Relaxed surfaces of LaNi (Cmcm)

Miller indices refer to the conventional cell with roughly a = 3.9 Å, b = 10.8 Å, c = 4.4 Å. A slab's termination, or an adsorbate's site, needn't be the most stable one. Unless it was free, the lattice is the bulk crystal's, which may come from another functional.

A (010) slab (4 La and 4 Ni atoms), relaxed in r2SCAN:
8
Lattice="3.8205 0 0 0 4.3204 0 0 0 24.0737" pbc="T T F"
La 0 1.08 7.774
Ni 1.91 3.24 8.638
Ni 1.91 1.08 10.009
La 0 3.24 10.74
La 1.91 1.08 13.334
Ni 0 3.24 14.065
Ni 0 1.08 15.436
La 1.91 3.24 16.299

A (010) slab with H added as an adsorbate (1 H, 8 La and 8 Ni atoms), relaxed in r2SCAN with the first 8 atoms held:
17
Lattice="3.8205 4.3204 0 -3.8205 4.3204 0 0 0 24.0737" pbc="T T F"
La 0 1.08 6.524
La 0 5.401 6.524
Ni -1.91 3.24 7.388
Ni 1.91 3.24 7.388
Ni -1.91 5.401 8.759
Ni 1.91 5.401 8.759
La 0 3.24 9.49
La 0 7.561 9.49
La -1.941 5.392 12.107
La 1.93 5.392 12.106
Ni -0.006 7.568 12.886
Ni -0.006 3.175 12.964
Ni -0.015 5.379 14.18
Ni -0.007 1.094 14.442
La -1.941 3.234 15.109
La 1.917 3.239 15.109
H -0.01 0.68 15.964
